Relaxed structures from a DFT study of gaseous Ni(CO)3(SMe2); name: tricarbonyl(dimethyl sulfide)nickel

They can include metastable forms and fragments. An ion may have rearranged or come apart. Learned potentials proposed many of the starting structures.

The neutral form of Ni(CO)3(SMe2) (5 C, 6 H, 1 Ni, 3 O and 1 S atoms, singlet), relaxed in ωB97X-D3(BJ):
16
pbc="F F F"
Ni -0.511 0.84 1.077
C -1.262 0.001 2.499
O -1.728 -0.511 3.407
C -1.437 2.319 0.584
O -2.013 3.259 0.289
C 1.265 1.138 1.278
O 2.39 1.31 1.385
C 0.444 -1.98 -0.294
S -0.662 -0.622 -0.684
C 0.255 0.132 -2.03
H 0.017 -2.507 0.571
H 1.44 -1.602 -0.024
H 0.516 -2.674 -1.143
H 1.258 0.431 -1.694
H 0.329 -0.561 -2.881
H -0.301 1.027 -2.339

The cation of Ni(CO)3(SMe2) (5 C, 6 H, 1 Ni, 3 O and 1 S atoms, charge +1, doublet), relaxed in ωB97X-D3(BJ):
16
pbc="F F F"
Ni -1.38 0.395 0.007
C -0.9 2.088 0.84
O -0.565 3.077 1.257
C -3.283 0.258 0.515
O -4.353 0.137 0.832
C -1.503 0.233 -1.93
O -1.511 0.192 -3.053
C 1.691 0.022 1.337
S 0.415 -0.929 0.505
C 1.267 -1.433 -0.994
H 1.268 0.388 2.282
H 2.024 0.867 0.719
H 2.538 -0.64 1.561
H 2.127 -2.057 -0.719
H 1.601 -0.562 -1.573
H 0.566 -2.037 -1.586

The anion of Ni(CO)3(SMe2) (5 C, 6 H, 1 Ni, 3 O and 1 S atoms, charge -1, doublet), relaxed in ωB97X-D3(BJ):
16
pbc="F F F"
Ni 1.302 -1.598 -0.537
C 0.944 -2.644 0.849
O 0.69 -3.306 1.771
C 0.019 -1.188 -1.684
O -0.845 -0.863 -2.395
C 2.908 -0.868 -0.71
O 3.951 -0.365 -0.815
C -0.116 2.093 -0.164
S -1.336 2.052 1.157
C -1.893 0.351 0.979
H -0.595 1.973 -1.148
H 0.624 1.288 -0.033
H 0.386 3.07 -0.121
H -2.606 0.149 1.791
H -2.392 0.199 0.01
H -1.042 -0.343 1.05
